Relaxed structures: F-43m ScAuSn(100) on P4mm BaTiO3(100)

4 cells of ScAuSn(100) on 5 of BaTiO3(100), with [01-1] along [02-1]; the film is strained by −1.0% and −2.5% in the plane and +2.1% along its normal. The learned potential PET-MAD placed the film on the substrate, for up to three pairs of terminations. DFT then relaxed up to 6 Å on each side of the interface, with the rest of the substrate held and the rest of the film rigid, and the same atoms of each slab alone.

The interface (28 Au, 25 Ba, 75 O, 28 Sc, 28 Sn and 25 Ti atoms), relaxed in r2SCAN+rVV10:
209
Lattice="-7.9523 4.0379 0 -3.9762 -8.0758 0 0 0 56" pbc="T T F"
O -5.971 -6.108 7.132
O -9.947 -2.07 7.132
O -5.971 -2.07 7.132
O -1.995 -2.07 7.132
O -5.971 1.968 7.132
Ba -3.967 -8.055 7.177
Ba -7.943 -4.018 7.177
Ba -3.967 -4.018 7.177
Ba -7.943 0.02 7.177
Ba -3.966 0.02 7.177
O -3.985 -6.096 9.042
Ti -5.949 -6.001 9.024
O -9.943 -4.107 9.034
O -5.966 -4.107 9.034
O -7.961 -2.058 9.042
O -3.985 -2.058 9.042
Ti -9.925 -1.964 9.024
Ti -5.949 -1.964 9.024
Ti -1.972 -1.964 9.024
O -9.943 -0.069 9.034
O -5.966 -0.069 9.034
O -1.99 -0.069 9.034
O -7.961 1.98 9.042
O -3.985 1.98 9.042
Ti -5.949 2.074 9.024
Ba -3.973 -8.062 11.082
O -5.966 -6.103 11.072
Ba -7.949 -4.024 11.082
Ba -3.973 -4.024 11.082
O -9.943 -2.065 11.072
O -5.966 -2.065 11.072
O -1.99 -2.065 11.072
Ba -7.949 0.014 11.082
Ba -3.973 0.014 11.082
O -5.966 1.973 11.072
O -3.976 -6.101 13.042
Ti -5.964 -5.989 13.042
O -9.94 -4.123 13.042
O -5.964 -4.123 13.042
O -7.952 -2.064 13.042
O -3.976 -2.063 13.042
Ti -9.94 -1.951 13.042
Ti -5.964 -1.951 13.042
Ti -1.988 -1.951 13.042
O -9.94 -0.085 13.042
O -5.964 -0.085 13.042
O -1.988 -0.085 13.042
O -7.952 1.974 13.042
O -3.976 1.974 13.042
Ti -5.964 2.087 13.042
Ba -3.976 -8.063 15.03
O -5.964 -6.101 15.03
Ba -7.952 -4.025 15.03
Ba -3.976 -4.025 15.03
O -9.94 -2.064 15.03
O -5.964 -2.063 15.03
O -1.988 -2.063 15.03
Ba -7.952 0.013 15.03
Ba -3.976 0.013 15.03
O -5.964 1.974 15.03
O -3.976 -6.101 17.018
Ti -5.964 -5.989 17.018
O -9.94 -4.123 17.018
O -5.964 -4.123 17.018
O -7.952 -2.064 17.018
O -3.976 -2.063 17.018
Ti -9.94 -1.951 17.018
Ti -5.964 -1.951 17.018
Ti -1.988 -1.951 17.018
O -9.94 -0.085 17.018
O -5.964 -0.085 17.018
O -1.988 -0.085 17.018
O -7.952 1.974 17.018
O -3.976 1.974 17.018
Ti -5.964 2.087 17.018
Ba -3.976 -8.063 19.006
O -5.964 -6.101 19.006
Ba -7.952 -4.025 19.006
Ba -3.976 -4.025 19.006
O -9.94 -2.064 19.006
O -5.964 -2.063 19.006
O -1.988 -2.063 19.006
Ba -7.952 0.013 19.006
Ba -3.976 0.013 19.006
O -5.964 1.974 19.006
Ti -5.971 -6.054 20.908
Ti -5.978 -2.006 20.926
Ti -1.969 -2.033 20.942
O -3.959 -6.076 21.029
O -9.939 -4.063 21.022
O -5.97 -4.108 21.026
O -7.945 -2.063 21.034
O -4.001 -2.05 21.015
Ti -9.931 -2.035 20.971
O -5.978 -0.07 21.016
O -9.922 -0.002 21.026
O -1.984 -0.025 21.005
O -7.96 2 21.039
Ti -5.978 2.05 20.984
O -3.956 1.992 21.015
Ba -4.007 -0.007 22.813
Ba -3.957 -4.051 22.853
Ba -7.953 -4.064 22.991
Ba -7.937 -0.042 23.004
Ba -0.009 -0.003 22.959
O -5.929 2.002 22.988
O -5.931 -6.136 23.13
O -5.996 -2.065 23.146
O -9.896 -2.022 23.086
O -2.051 -1.959 23.087
O -7.954 1.987 24.83
Ti -5.968 -5.964 24.945
O -9.938 -4.067 24.881
Ti -1.89 -2.142 24.948
Ti -6.072 2.132 24.899
O -2.202 -4.017 25.01
Ti -9.977 -2.142 25.004
Ti -5.976 -2.007 25.009
O -5.835 -0.004 24.97
O -3.926 1.908 25.033
O -5.775 -4.07 25.101
O -3.989 -5.949 25.172
O -3.958 -2.015 25.258
O -7.92 -1.994 25.461
O -2.018 -0.066 25.632
Sc -4.096 0.072 26.016
Sc -3.934 -4.07 26.242
Sc -7.928 -1.846 27.528
Sc -1.345 -0.191 27.623
Sn -10.633 -2.878 27.858
Sn -8.882 0.937 27.853
Au -6.517 2.41 27.894
Sn -5.032 -1.423 28.179
Sn -7.582 -6.141 28.296
Au -6.069 -3.872 28.25
Au -4.776 -6.073 29.416
Au -2.732 -1.89 29.526
Au -8.707 -3.89 29.553
Au -6.834 0.077 29.572
Sn -3.789 -3.967 31.07
Sc -10.753 -2.919 31.125
Sn -1.804 0.097 31.148
Sn -5.769 2.116 31.148
Sc -6.715 -4.969 31.165
Sn -7.762 -1.927 31.18
Sc -4.784 -0.916 31.186
Sc -8.786 1.114 31.165
Au -5.773 -2.933 32.801
Au -9.749 -0.914 32.801
Au -3.785 1.105 32.801
Au -7.761 3.124 32.801
Sn -6.766 -4.952 34.439
Sn -10.742 -2.933 34.439
Sn -4.778 -0.914 34.439
Sn -8.754 1.105 34.439
Sc -3.785 -3.943 34.451
Sc -7.761 -1.924 34.451
Sc -1.797 0.095 34.451
Sc -5.773 2.114 34.451
Au -4.779 -5.961 36.094
Au -8.755 -3.942 36.094
Au -2.791 -1.923 36.094
Au -6.767 0.096 36.094
Sc -6.767 -4.952 37.743
Sn -3.784 -3.943 37.732
Sc -10.743 -2.934 37.743
Sn -7.76 -1.924 37.732
Sc -4.779 -0.915 37.743
Sn -1.796 0.095 37.732
Sc -8.755 1.104 37.743
Sn -5.772 2.114 37.732
Au -5.773 -2.933 39.386
Au -9.749 -0.914 39.386
Au -3.785 1.105 39.386
Au -7.761 3.124 39.386
Sn -6.766 -4.952 41.025
Sc -3.785 -3.943 41.036
Sn -10.742 -2.933 41.025
Sc -7.761 -1.924 41.036
Sn -4.778 -0.914 41.025
Sc -1.797 0.095 41.036
Sn -8.754 1.105 41.025
Sc -5.773 2.114 41.036
Au -4.779 -5.961 42.679
Au -8.755 -3.942 42.679
Au -2.791 -1.923 42.679
Au -6.767 0.096 42.679
Sc -6.768 -4.952 44.328
Sn -3.78 -3.939 44.286
Sc -10.741 -2.931 44.327
Sn -7.763 -1.926 44.287
Sc -4.777 -0.912 44.327
Sn -1.798 0.092 44.287
Sc -8.756 1.105 44.328
Sn -5.768 2.118 44.286
Au -5.773 -2.932 45.934
Au -9.748 -0.914 45.944
Au -3.784 1.105 45.944
Au -7.761 3.125 45.934
Sc -3.751 -3.863 47.512
Sc -7.791 -1.998 47.516
Sc -1.827 0.021 47.516
Sc -5.739 2.194 47.512
Sn -6.922 -4.869 47.719
Sn -10.588 -3.014 47.717
Sn -4.623 -0.995 47.717
Sn -8.91 1.188 47.719
Au -4.778 -5.954 48.938
Au -6.766 0.103 48.938

The strained slab of F-43m ScAuSn(100) alone (28 Au, 28 Sc and 28 Sn atoms), relaxed in r2SCAN+rVV10:
84
Lattice="-7.9523 4.0379 0 -3.9762 -8.0758 0 0 0 35.84" pbc="T T F"
Au -5.72 -2.84 6.829
Au -7.708 3.217 6.829
Sn -6.784 -5.017 7.936
Sn -10.618 -2.68 7.935
Sn -4.654 -0.661 7.935
Sn -8.772 1.039 7.936
Sc -3.589 -3.928 8.129
Sc -7.851 -1.751 8.129
Sc -1.886 0.268 8.129
Sc -5.577 2.129 8.129
Au -4.724 -5.868 9.723
Au -8.701 -3.849 9.71
Au -2.737 -1.83 9.71
Au -6.713 0.189 9.723
Sc -6.711 -4.851 11.326
Sn -3.726 -3.849 11.336
Sc -10.69 -2.847 11.327
Sn -7.711 -1.83 11.336
Sc -4.726 -0.828 11.327
Sn -1.747 0.189 11.336
Sc -8.699 1.206 11.326
Sn -5.714 2.208 11.336
Au -5.719 -2.839 12.972
Au -9.695 -0.82 12.972
Au -3.731 1.199 12.972
Au -7.707 3.218 12.972
Sn -6.712 -4.859 14.611
Sc -3.731 -3.849 14.622
Sn -10.688 -2.84 14.611
Sc -7.707 -1.83 14.622
Sn -4.724 -0.821 14.611
Sc -1.743 0.189 14.622
Sn -8.7 1.198 14.611
Sc -5.719 2.208 14.622
Au -4.724 -5.868 16.265
Au -8.701 -3.849 16.265
Au -2.736 -1.83 16.265
Au -6.713 0.189 16.265
Sc -6.713 -4.859 17.915
Sn -3.73 -3.849 17.904
Sc -10.689 -2.84 17.915
Sn -7.706 -1.83 17.904
Sc -4.725 -0.821 17.915
Sn -1.742 0.189 17.904
Sc -8.701 1.198 17.915
Sn -5.718 2.208 17.904
Au -5.719 -2.839 19.558
Au -9.695 -0.82 19.558
Au -3.731 1.199 19.558
Au -7.707 3.218 19.558
Sn -6.712 -4.859 21.196
Sc -3.731 -3.849 21.208
Sn -10.688 -2.84 21.196
Sc -7.707 -1.83 21.208
Sn -4.724 -0.821 21.196
Sc -1.743 0.189 21.208
Sn -8.7 1.198 21.196
Sc -5.719 2.208 21.208
Au -4.724 -5.868 22.851
Au -8.701 -3.849 22.851
Au -2.736 -1.83 22.851
Au -6.713 0.189 22.851
Sc -6.713 -4.859 24.5
Sn -3.726 -3.845 24.457
Sc -10.687 -2.838 24.499
Sn -7.708 -1.833 24.458
Sc -4.723 -0.819 24.499
Sn -1.744 0.186 24.458
Sc -8.702 1.198 24.5
Sn -5.714 2.212 24.457
Au -5.719 -2.838 26.105
Au -9.694 -0.821 26.115
Au -3.73 1.198 26.115
Au -7.707 3.219 26.105
Sc -3.697 -3.769 27.684
Sc -7.737 -1.905 27.688
Sc -1.772 0.114 27.688
Sc -5.685 2.288 27.684
Sn -6.868 -4.775 27.89
Sn -10.534 -2.92 27.889
Sn -4.569 -0.901 27.889
Sn -8.856 1.282 27.89
Au -4.724 -5.86 29.109
Au -6.712 0.196 29.109

The interface (28 Au, 25 Ba, 75 O, 28 Sc, 28 Sn and 25 Ti atoms), relaxed in r2SCAN+rVV10:
209
Lattice="-7.9523 4.0379 0 -3.9762 -8.0758 0 0 0 56" pbc="T T F"
O -3.88 -6.147 6.585
O -9.894 -4.188 6.607
O -5.917 -4.189 6.607
O -7.856 -2.109 6.585
O -3.88 -2.109 6.585
O -9.893 -0.151 6.607
O -5.917 -0.151 6.607
O -1.941 -0.151 6.607
O -7.856 1.929 6.585
O -3.88 1.929 6.585
Ti -6.04 -5.98 6.718
Ti -10.016 -1.942 6.718
Ti -6.04 -1.942 6.718
Ti -2.064 -1.942 6.718
Ti -6.04 2.096 6.718
Ba -7.971 -4.029 8.518
Ba -3.995 -4.029 8.518
Ba -7.971 0.009 8.518
Ba -3.995 0.009 8.518
Ba -0.019 0.009 8.518
O -5.942 -6.109 8.598
O -9.918 -2.072 8.598
O -5.942 -2.072 8.598
O -1.966 -2.072 8.598
O -5.942 1.966 8.598
O -3.928 -6.114 10.585
Ti -6.033 -5.975 10.603
O -9.921 -4.141 10.588
O -5.945 -4.141 10.588
O -7.904 -2.076 10.585
O -3.928 -2.076 10.585
Ti -10.009 -1.937 10.603
Ti -6.033 -1.937 10.603
Ti -2.057 -1.937 10.603
O -9.921 -0.103 10.588
O -5.945 -0.103 10.588
O -1.969 -0.103 10.588
O -7.904 1.962 10.585
O -3.928 1.962 10.585
Ti -6.033 2.101 10.603
Ba -3.976 -8.063 12.571
O -5.964 -6.101 12.571
Ba -7.952 -4.025 12.571
Ba -3.976 -4.025 12.571
O -9.94 -2.064 12.571
O -5.964 -2.063 12.571
O -1.988 -2.063 12.571
Ba -7.952 0.013 12.571
Ba -3.976 0.013 12.571
O -5.964 1.974 12.571
O -3.976 -6.101 14.559
Ti -5.964 -5.989 14.559
O -9.94 -4.123 14.559
O -5.964 -4.123 14.559
O -7.952 -2.064 14.559
O -3.976 -2.063 14.559
Ti -9.94 -1.951 14.559
Ti -5.964 -1.951 14.559
Ti -1.988 -1.951 14.559
O -9.94 -0.085 14.559
O -5.964 -0.085 14.559
O -1.988 -0.085 14.559
O -7.952 1.974 14.559
O -3.976 1.974 14.559
Ti -5.964 2.087 14.559
Ba -3.976 -8.063 16.547
O -5.964 -6.101 16.547
Ba -7.952 -4.025 16.547
Ba -3.976 -4.025 16.547
O -9.94 -2.064 16.547
O -5.964 -2.063 16.547
O -1.988 -2.063 16.547
Ba -7.952 0.013 16.547
Ba -3.976 0.013 16.547
O -5.964 1.974 16.547
O -3.976 -6.101 18.535
Ti -5.964 -5.989 18.535
O -9.94 -4.123 18.535
O -5.964 -4.123 18.535
O -7.952 -2.064 18.535
O -3.976 -2.063 18.535
Ti -9.94 -1.951 18.535
Ti -5.964 -1.951 18.535
Ti -1.988 -1.951 18.535
O -9.94 -0.085 18.535
O -5.964 -0.085 18.535
O -1.988 -0.085 18.535
O -7.952 1.974 18.535
O -3.976 1.974 18.535
Ti -5.964 2.087 18.535
O -5.948 -6.105 20.495
Ba -7.937 -4.053 20.509
Ba -3.994 -4.006 20.505
O -5.987 -2.068 20.494
O -1.989 -2.08 20.502
Ba -7.934 0.027 20.506
Ba -3.978 0.013 20.503
Ba -0.014 -0.009 20.505
O -5.968 1.986 20.502
O -9.943 -2.057 20.563
O -5.961 -4.109 22.523
O -3.989 -2.059 22.52
Ti -9.938 -1.978 22.454
O -5.981 -0.065 22.52
O -1.985 -0.071 22.516
O -7.962 1.977 22.524
O -3.979 1.988 22.526
O -3.947 -6.102 22.563
Ti -5.944 -6.004 22.566
O -9.948 -4.091 22.574
O -7.997 -2.074 22.563
Ti -5.968 -1.963 22.562
Ti -1.976 -1.957 22.562
O -9.947 -0.1 22.576
Ti -5.967 2.069 22.574
O -5.948 -6.103 24.415
Ba -3.998 -3.955 24.445
O -5.993 -2.076 24.408
O -1.996 -2.048 24.435
Ba -3.975 0.017 24.396
O -5.978 1.952 24.437
Ba -7.923 -4.09 24.455
Ba -7.962 0.005 24.466
Ba -0.009 -0.01 24.465
O -9.939 -2.073 24.656
Au -10.064 -2.029 26.752
Au -4.162 -0.024 27.592
Sn -7.044 -5.806 28.289
Sn -11.134 -4.068 28.319
Sn -5.244 -2.316 28.279
Sn -9.088 0.019 28.324
Sc -4.128 -5.089 28.486
Sc -8.138 -3.027 28.503
Sc -1.906 -1.193 28.488
Sc -6.393 1.177 28.501
Au -5.161 -7.084 30.07
Au -9.132 -5.034 30.1
Au -3.152 -3.069 30.089
Au -7.119 -1.018 30.074
Sc -7.143 -6.067 31.686
Sn -4.161 -5.069 31.706
Sc -11.127 -4.041 31.702
Sn -8.124 -3.031 31.712
Sc -5.14 -2.04 31.686
Sn -2.172 -1.027 31.688
Sc -9.114 -0.024 31.7
Sn -6.139 1 31.693
Au -6.145 -4.052 33.332
Au -10.121 -2.033 33.332
Au -4.157 -0.014 33.332
Au -8.133 2.005 33.332
Sn -7.138 -6.071 34.971
Sc -4.157 -5.062 34.982
Sn -11.115 -4.052 34.971
Sc -8.133 -3.043 34.982
Sn -5.15 -2.033 34.971
Sc -2.169 -1.024 34.982
Sn -9.127 -0.014 34.971
Sc -6.145 0.995 34.982
Au -5.151 -7.081 36.625
Au -9.127 -5.062 36.625
Au -3.163 -3.043 36.625
Au -7.139 -1.024 36.625
Sc -7.139 -6.072 38.275
Sn -4.156 -5.062 38.264
Sc -11.115 -4.053 38.275
Sn -8.133 -3.043 38.264
Sc -5.151 -2.034 38.275
Sn -2.168 -1.024 38.264
Sc -9.127 -0.015 38.275
Sn -6.145 0.995 38.264
Au -6.145 -4.052 39.918
Au -10.121 -2.033 39.918
Au -4.157 -0.014 39.918
Au -8.133 2.005 39.918
Sn -7.138 -6.071 41.556
Sc -4.157 -5.062 41.567
Sn -11.115 -4.052 41.556
Sc -8.133 -3.043 41.567
Sn -5.15 -2.033 41.556
Sc -2.169 -1.024 41.567
Sn -9.127 -0.014 41.556
Sc -6.145 0.995 41.567
Au -5.151 -7.081 43.21
Au -9.127 -5.062 43.21
Au -3.163 -3.043 43.21
Au -7.139 -1.024 43.21
Sn -4.159 -5.065 44.818
Sn -8.129 -3.039 44.817
Sn -2.164 -1.02 44.817
Sn -6.147 0.992 44.818
Sc -7.137 -6.07 44.859
Sc -11.116 -4.052 44.86
Sc -5.152 -2.033 44.86
Sc -9.125 -0.013 44.859
Au -6.145 -4.052 46.475
Au -10.122 -2.032 46.465
Au -4.157 -0.013 46.465
Au -8.133 2.005 46.475
Sc -4.187 -5.136 48.048
Sc -8.099 -2.963 48.044
Sc -2.135 -0.944 48.044
Sc -6.175 0.921 48.048
Sn -6.984 -6.152 48.249
Sn -8.972 -0.095 48.249
Sn -11.271 -3.969 48.25
Sn -5.306 -1.95 48.25
Au -9.127 -5.054 49.469
Au -3.163 -3.035 49.469
